Relaxed surfaces of SmRh3 (Pm-3m)

Miller indices refer to the conventional cell with roughly a = 4.1 Å. A slab's termination, or an adsorbate's site, needn't be the most stable one. Unless it was free, the lattice is the bulk crystal's, which may come from another functional.

A (221) slab (42 Rh and 14 Sm atoms), relaxed in r2SCAN with the first 20 atoms held:
56
Lattice="9.0658 0 0 -3.6263 10.8789 0 0 0 24.9201" pbc="T T F"
Rh 6.346 2.115 11.109
Sm 5.439 4.835 11.109
Rh 4.533 7.555 11.109
Sm 3.626 10.275 11.109
Rh 4.533 0 11.784
Rh 3.626 2.72 11.784
Rh 2.72 5.439 11.784
Rh 1.813 8.159 11.784
Sm 1.813 0.604 12.46
Rh 0.907 3.324 12.46
Sm 0 6.044 12.46
Rh -0.907 8.764 12.46
Rh 8.159 1.209 13.136
Rh 7.253 3.928 13.136
Rh 6.346 6.648 13.136
Rh 5.439 9.368 13.136
Sm 5.439 1.813 13.811
Rh 4.533 4.533 13.811
Sm 3.626 7.253 13.811
Rh 2.72 9.972 13.811
Rh 5.346 4.804 7.968
Rh 3.533 10.243 7.968
Sm 7.2 2.4 8.438
Sm 5.387 7.839 8.438
Rh 0.336 0.111 8.56
Rh -1.478 5.551 8.56
Rh 5.251 0.395 9.24
Rh 4.438 2.834 9.24
Rh 3.437 5.835 9.24
Rh 2.625 8.273 9.24
Sm 1.733 3.6 9.578
Sm -0.08 9.04 9.578
Rh 2.622 0.875 9.702
Rh 0.809 6.314 9.702
Rh -0.01 1.59 10.553
Rh -0.867 4.161 10.553
Rh -1.823 7.029 10.553
Rh -2.681 9.601 10.553
Rh 2.68 2.487 14.367
Rh 1.823 5.058 14.367
Rh 0.867 7.926 14.367
Rh 0.01 10.498 14.367
Rh 1.004 0.334 15.218
Rh -0.809 5.773 15.218
Sm 0.08 3.048 15.343
Sm -1.734 8.487 15.343
Rh 7.441 0.813 15.68
Rh 6.441 3.814 15.68
Rh 5.628 6.253 15.68
Rh 4.628 9.254 15.68
Rh 3.291 1.098 16.36
Rh 1.477 6.537 16.36
Sm 3.678 4.248 16.482
Sm 1.865 9.688 16.482
Rh 5.533 1.845 16.953
Rh 3.72 7.284 16.953

A (221) slab (42 Rh and 14 Sm atoms), relaxed in r2SCAN with the first 30 atoms held:
56
Lattice="9.0658 0 0 -3.6263 10.8789 0 0 0 24.9201" pbc="T T F"
Rh 5.346 4.804 6.718
Rh 3.533 10.243 6.718
Sm 7.2 2.4 7.188
Sm 5.387 7.839 7.188
Rh 0.336 0.111 7.31
Rh -1.478 5.551 7.31
Rh 5.251 0.395 7.99
Rh 4.438 2.834 7.99
Rh 3.437 5.835 7.99
Rh 2.625 8.273 7.99
Sm 1.733 3.6 8.328
Sm -0.08 9.04 8.328
Rh 2.622 0.875 8.452
Rh 0.809 6.314 8.452
Rh -0.01 1.59 9.303
Rh -0.867 4.161 9.303
Rh -1.823 7.029 9.303
Rh -2.681 9.601 9.303
Rh 6.346 2.115 9.859
Sm 5.439 4.835 9.859
Rh 4.533 7.555 9.859
Sm 3.626 10.275 9.859
Rh 4.533 0 10.534
Rh 3.626 2.72 10.534
Rh 2.72 5.439 10.534
Rh 1.813 8.159 10.534
Sm 1.813 0.604 11.21
Rh 0.907 3.324 11.21
Sm 0 6.044 11.21
Rh -0.907 8.764 11.21
Rh 8.175 1.276 11.91
Rh 7.306 3.884 11.911
Rh 6.362 6.716 11.91
Rh 5.493 9.324 11.911
Rh 4.557 4.542 12.539
Rh 2.744 9.981 12.539
Sm 5.421 1.808 12.664
Sm 3.608 7.247 12.664
Rh 2.675 2.491 13.117
Rh 1.821 5.053 13.117
Rh 0.862 7.93 13.117
Rh 0.008 10.492 13.117
Rh 1.009 0.336 13.956
Rh -0.804 5.776 13.956
Sm 0.101 3.055 14.148
Sm -1.712 8.495 14.148
Rh 7.46 0.822 14.447
Rh 6.461 3.82 14.447
Rh 5.647 6.262 14.447
Rh 4.647 9.259 14.447
Rh 3.289 1.097 15.114
Rh 1.476 6.536 15.114
Sm 3.694 4.254 15.222
Sm 1.88 9.693 15.222
Rh 5.534 1.846 15.726
Rh 3.721 7.285 15.726

A (221) slab with H2O added as an adsorbate (2 H, 1 O, 42 Rh and 14 Sm atoms), relaxed in r2SCAN with the first 30 atoms held:
59
Lattice="9.0658 0 0 -3.6263 10.8789 0 0 0 24.9201" pbc="T T F"
Rh 5.346 4.804 6.718
Rh 3.533 10.243 6.718
Sm 7.2 2.4 7.188
Sm 5.387 7.839 7.188
Rh 0.336 0.111 7.31
Rh -1.478 5.551 7.31
Rh 5.251 0.395 7.99
Rh 4.438 2.834 7.99
Rh 3.437 5.835 7.99
Rh 2.625 8.273 7.99
Sm 1.733 3.6 8.328
Sm -0.08 9.04 8.328
Rh 2.622 0.875 8.452
Rh 0.809 6.314 8.452
Rh -0.01 1.59 9.303
Rh -0.867 4.161 9.303
Rh -1.823 7.029 9.303
Rh -2.681 9.601 9.303
Rh 6.346 2.115 9.859
Sm 5.439 4.835 9.859
Rh 4.533 7.555 9.859
Sm 3.626 10.275 9.859
Rh 4.533 0 10.534
Rh 3.626 2.72 10.534
Rh 2.72 5.439 10.534
Rh 1.813 8.159 10.534
Sm 1.813 0.604 11.21
Rh 0.907 3.324 11.21
Sm 0 6.044 11.21
Rh -0.907 8.764 11.21
Rh 8.17 1.282 11.919
Rh 7.304 3.888 11.93
Rh 6.37 6.722 11.903
Rh 5.487 9.34 11.908
Rh 4.577 4.527 12.533
Rh 2.715 9.983 12.549
Sm 5.415 1.799 12.659
Sm 3.643 7.256 12.651
Rh 2.684 2.496 13.093
Rh 1.858 5.062 13.091
Rh 0.875 7.885 13.138
Rh -0.015 10.488 13.121
Rh 0.999 0.373 13.956
Rh -0.664 5.786 14.036
Sm 0.146 3.077 14.171
Sm -1.745 8.5 14.177
Rh 5.815 6.057 14.37
Rh 4.594 9.457 14.39
Rh 7.388 0.944 14.5
Rh 6.526 3.644 14.526
Rh 3.235 1.129 15.113
Rh 1.772 6.512 15.136
Sm 3.743 4.2 15.22
Sm 1.76 9.683 15.245
Rh 4.068 7.359 15.538
Rh 5.46 1.785 15.887
H 0.002 7.499 16.15
O -0.298 8.443 16.386
H -0.696 8.425 17.267

A (221) slab with NH3 added as an adsorbate (3 H, 1 N, 42 Rh and 14 Sm atoms), relaxed in r2SCAN with the first 30 atoms held:
60
Lattice="9.0658 0 0 -3.6263 10.8789 0 0 0 24.9201" pbc="T T F"
Rh 5.533 1.845 6.717
Rh 3.72 7.284 6.717
Sm 3.678 4.248 7.188
Sm 1.865 9.688 7.188
Rh 3.291 1.098 7.31
Rh 1.477 6.537 7.31
Rh 7.441 0.813 7.99
Rh 6.441 3.814 7.99
Rh 5.628 6.253 7.99
Rh 4.628 9.254 7.99
Sm 0.08 3.048 8.328
Sm -1.734 8.487 8.328
Rh 1.004 0.334 8.452
Rh -0.809 5.773 8.452
Rh 2.68 2.487 9.303
Rh 1.823 5.058 9.303
Rh 0.867 7.926 9.303
Rh 0.01 10.498 9.303
Sm 5.439 1.813 9.859
Rh 4.533 4.533 9.859
Sm 3.626 7.253 9.859
Rh 2.72 9.972 9.859
Rh 8.159 1.209 10.534
Rh 7.253 3.928 10.534
Rh 6.346 6.648 10.534
Rh 5.439 9.368 10.534
Sm 1.813 0.604 11.21
Rh 0.907 3.324 11.21
Sm 0 6.044 11.21
Rh -0.907 8.764 11.21
Rh 3.59 2.749 11.947
Rh 2.709 5.389 11.937
Rh 1.765 8.191 11.903
Rh 0.887 10.817 11.898
Rh 6.319 2.134 12.53
Rh 4.538 7.542 12.542
Sm 5.454 4.852 12.627
Sm 3.611 10.271 12.652
Rh -0.04 1.568 13.117
Rh -0.884 4.171 13.106
Rh -1.804 7.025 13.127
Rh -2.685 9.616 13.137
Rh 2.457 0.835 14.038
Rh 0.74 6.262 14.009
Sm 1.708 3.575 14.093
Sm -0.044 9.054 14.104
Rh 5.043 0.645 14.354
Rh 2.634 8.004 14.374
Rh 4.423 3.075 14.572
Rh 3.544 5.661 14.572
Rh 0.025 0.025 15.143
Sm 7.175 2.449 15.201
Rh -1.49 5.534 15.164
Sm 5.413 7.81 15.203
Rh 3.104 10.139 15.481
Rh 5.431 4.862 16.115
N 5.096 4.809 18.219
H 4.266 5.353 18.425
H 4.929 3.853 18.514
H 5.87 5.182 18.755

A (221) slab (42 Rh and 14 Sm atoms), relaxed in r2SCAN with the first 30 atoms held:
56
Lattice="9.0658 0 0 -3.6263 10.8789 0 0 0 24.9201" pbc="T T F"
Rh 5.533 1.845 6.717
Rh 3.72 7.284 6.717
Sm 3.678 4.248 7.188
Sm 1.865 9.688 7.188
Rh 3.291 1.098 7.31
Rh 1.477 6.537 7.31
Rh 7.441 0.813 7.99
Rh 6.441 3.814 7.99
Rh 5.628 6.253 7.99
Rh 4.628 9.254 7.99
Sm 0.08 3.048 8.328
Sm -1.734 8.487 8.328
Rh 1.004 0.334 8.452
Rh -0.809 5.773 8.452
Rh 2.68 2.487 9.303
Rh 1.823 5.058 9.303
Rh 0.867 7.926 9.303
Rh 0.01 10.498 9.303
Sm 5.439 1.813 9.859
Rh 4.533 4.533 9.859
Sm 3.626 7.253 9.859
Rh 2.72 9.972 9.859
Rh 8.159 1.209 10.534
Rh 7.253 3.928 10.534
Rh 6.346 6.648 10.534
Rh 5.439 9.368 10.534
Sm 1.813 0.604 11.21
Rh 0.907 3.324 11.21
Sm 0 6.044 11.21
Rh -0.907 8.764 11.21
Rh 3.572 2.767 11.919
Rh 2.707 5.366 11.914
Rh 1.761 8.195 11.909
Rh 0.888 10.818 11.907
Rh 6.312 2.119 12.53
Rh 4.524 7.543 12.54
Sm 5.468 4.85 12.659
Sm 3.625 10.274 12.662
Rh -0.027 1.578 13.113
Rh -0.866 4.151 13.103
Rh -1.806 7.05 13.123
Rh -2.677 9.616 13.133
Rh 2.544 0.877 13.992
Rh 0.815 6.29 13.956
Sm -0.06 9.055 14.122
Sm 1.678 3.575 14.164
Rh 5.134 0.547 14.398
Rh 2.641 8.118 14.409
Rh 4.373 2.97 14.493
Rh 3.473 5.714 14.486
Rh 0.189 0.084 15.132
Rh -1.435 5.552 15.11
Sm 7.158 2.433 15.217
Sm 5.4 7.812 15.219
Rh 3.318 10.196 15.588
Rh 5.414 4.841 15.856
